Relaxed structures from a DFT study of the aqueous cleavage of the Si-N bond of Si(NH2)2F-NHSiH3 (a cluster model of silicon nitride) by OH⁻ with N(CH3)4⁺; 3 further explicit waters, its parts already together

They can include metastable forms and fragments. Learned potentials proposed many of the starting structures.

The reactants' complex (4 C, 1 F, 27 H, 4 N, 4 O and 2 Si atoms, singlet), relaxed in B3LYP-D4 in a continuum of water:
42
pbc="F F F"
N 2.429 -1.717 -0.234
Si 1.063 -2.53 -0.866
N 0.923 -3.999 -0.001
F 1.256 -2.82 -2.469
N -0.351 -1.592 -0.842
Si -1.412 -1.166 -2.14
O -0.403 -3.4 2.576
C 0.241 4.126 -1.047
N 0.223 2.838 -0.282
C 1.125 1.844 -0.95
C 0.7 3.08 1.119
C -1.175 2.298 -0.246
O -1.19 -0.931 1.903
O 1.435 -0.448 2.228
O -3.4 -2.045 1
H 3.246 -2.271 0.028
H 2.734 -0.864 -0.703
H 1.776 -4.514 0.223
H 0.204 -4.656 -0.305
H -0.656 -1.266 0.09
H -1.912 -2.36 -2.871
H -0.755 -0.286 -3.143
H -2.569 -0.44 -1.564
H 0.081 -3.63 1.753
H -0.424 4.838 -0.544
H 1.269 4.508 -1.062
H -0.11 3.929 -2.067
H 1.09 0.909 -0.382
H 2.143 2.25 -0.962
H 0.765 1.68 -1.972
H 0.686 2.128 1.66
H 1.721 3.477 1.075
H 0.028 3.804 1.595
H -1.17 1.353 0.309
H -1.51 2.136 -1.277
H -1.818 3.032 0.253
H -1.553 -0.294 2.535
H -0.726 -2.468 2.403
H 1.834 -0.868 1.435
H 0.453 -0.611 2.111
H -2.551 -1.597 1.325
H -3.74 -1.458 0.309

The products' complex (4 C, 1 F, 27 H, 4 N, 4 O and 2 Si atoms, singlet), relaxed in B3LYP-D4 in a continuum of water:
42
pbc="F F F"
N -0.452 -0.271 3.314
Si 0.803 -0.473 2.163
N 2.356 -0.555 2.938
F 0.988 0.951 1.333
N 1.916 0.978 -1.565
Si 3.42 1.836 -1.461
O 0.501 -1.649 1.152
C -3.114 0.058 0.074
N -2.367 0.594 -1.11
C -1.384 -0.434 -1.585
C -1.636 1.842 -0.713
C -3.334 0.91 -2.21
O 2.114 -1.822 -0.95
O -1.697 -3.076 1.163
O 4.182 -1.544 0.955
H -1.424 -0.362 3.023
H -0.364 0.431 4.047
H 2.73 0.326 3.296
H 2.45 -1.259 3.671
H 1.294 1.085 -0.761
H 3.303 3.32 -1.541
H 4.044 1.495 -0.161
H 4.29 1.391 -2.578
H 2.097 -0.891 -1.279
H -3.832 0.816 0.406
H -3.634 -0.858 -0.229
H -2.394 -0.161 0.869
H -1.938 -1.332 -1.88
H -0.838 -0.023 -2.441
H -0.696 -0.664 -0.763
H -1.105 2.227 -1.591
H -0.924 1.59 0.08
H -2.368 2.575 -0.356
H -4.042 1.664 -1.846
H -2.771 1.297 -3.067
H -3.863 -0.01 -2.483
H 1.373 1.091 -2.422
H 1.48 -1.796 -0.171
H -0.849 -2.53 1.18
H -1.471 -3.899 1.62
H 3.556 -1.691 0.21
H 3.596 -1.179 1.665

An intermediate (4 C, 1 F, 27 H, 4 N, 4 O and 2 Si atoms, singlet), relaxed in B3LYP-D4 in a continuum of water:
42
pbc="F F F"
N 2.523 2.092 1.557
Si 0.991 1.436 0.973
N 0.606 3.366 0.221
F 1.336 -0.072 1.775
N -0.467 1.607 1.929
Si -0.952 0.583 3.22
O 0.927 0.867 -0.535
C -2.239 -0.866 -0.371
N -1.558 -2.126 -0.817
C -2.567 -3.227 -0.936
C -0.512 -2.508 0.187
C -0.909 -1.899 -2.15
O 4.489 1.125 -0.243
O 2.71 -0.758 -1.369
O -0.597 1.743 -2.419
H 2.627 3.101 1.645
H -1.07 2.41 1.768
H 0.535 4.109 0.922
H -0.264 3.374 -0.316
H 2.654 -0.732 -2.335
H -1.272 -0.814 2.824
H -2.199 1.164 3.796
H 0.039 0.498 4.328
H 2.873 1.658 2.41
H -2.722 -1.058 0.594
H -2.985 -0.589 -1.125
H -1.481 -0.082 -0.267
H -3.034 -3.378 0.045
H -3.32 -2.931 -1.676
H -2.052 -4.139 -1.258
H 0.193 -1.676 0.289
H -1.007 -2.702 1.146
H -0.002 -3.411 -0.17
H -0.426 -2.832 -2.463
H -1.684 -1.609 -2.869
H -0.168 -1.102 -2.043
H 3.817 1.51 0.384
H 3.98 0.428 -0.712
H 1.966 -0.124 -1.037
H 1.344 3.64 -0.433
H -0.137 2.502 -2.805
H 0.014 1.419 -1.666

An intermediate (4 C, 1 F, 27 H, 4 N, 4 O and 2 Si atoms, singlet), relaxed in B3LYP-D4 in a continuum of water:
42
pbc="F F F"
N 2.353 2.175 1.43
Si 1.393 0.958 0.578
N 0.348 1.475 -0.754
F 2.721 0.827 -0.604
N 1.629 -0.746 0.928
Si 2.84 -1.775 0.281
O 0.022 1.131 1.705
C -2.978 -2.942 -1.442
N -1.835 -2.326 -0.693
C -0.753 -1.94 -1.657
C -2.312 -1.106 0.036
C -1.293 -3.317 0.292
O -0.901 3.7 1.916
O 0.527 4.053 -1.686
O 1.524 4.77 0.818
H 2.177 2.257 2.431
H 3.359 2.129 1.276
H 0.583 1.042 -1.645
H -0.647 1.333 -0.586
H 0.978 -1.174 1.582
H 2.666 -3.115 0.913
H 4.234 -1.34 0.57
H 2.751 -1.989 -1.19
H 0.234 0.871 2.611
H -3.758 -3.218 -0.723
H -3.362 -2.205 -2.158
H -2.611 -3.83 -1.969
H 0.067 -1.487 -1.089
H -1.166 -1.219 -2.372
H -0.411 -2.843 -2.176
H -1.467 -0.668 0.577
H -2.702 -0.393 -0.701
H -3.103 -1.405 0.733
H -0.462 -2.851 0.833
H -0.944 -4.199 -0.257
H -2.096 -3.592 0.987
H -0.127 4.203 1.583
H -0.601 2.757 1.846
H 0.445 3.114 -1.32
H -0.386 4.351 -1.816
H 1.873 3.851 1.014
H 1.191 4.683 -0.103

An intermediate (4 C, 1 F, 27 H, 4 N, 4 O and 2 Si atoms, singlet), relaxed in B3LYP-D4 in a continuum of water:
42
pbc="F F F"
N 1.037 -2.28 0.335
Si -0.684 -2.119 0.596
N -1.722 -3.417 1.077
F -0.451 -1.624 2.23
N -1.002 -2.602 -1.327
Si -2.69 -2.794 -1.897
O -1.374 -0.626 0.206
C 0.658 3.714 2.239
N 1.081 2.648 1.273
C 2.429 2.988 0.712
C 1.154 1.33 1.985
C 0.083 2.56 0.157
O 0.156 -0.78 -3.083
O -1.858 0.663 -2.244
O 2.12 -0.255 -1.416
H 1.364 -2.971 -0.339
H 1.598 -2.356 1.182
H -1.775 -3.654 2.064
H -1.809 0.308 -1.333
H -0.505 -3.483 -1.509
H -2.72 -2.547 -3.356
H -3.095 -4.192 -1.628
H -3.583 -1.851 -1.202
H -1.38 -0.013 0.954
H -0.33 3.451 2.636
H 0.613 4.67 1.704
H 1.395 3.762 3.048
H 2.724 2.196 0.015
H 3.143 3.056 1.54
H 2.356 3.949 0.19
H 1.891 1.411 2.791
H 0.164 1.1 2.393
H 1.452 0.561 1.265
H -0.895 2.311 0.584
H 0.044 3.531 -0.351
H 0.405 1.775 -0.536
H 0.259 -1.155 -3.969
H 1.808 -0.857 -0.7
H -1.108 0.158 -2.692
H 1.435 -0.425 -2.136
H -1.871 -4.244 0.505
H -0.517 -1.897 -1.964
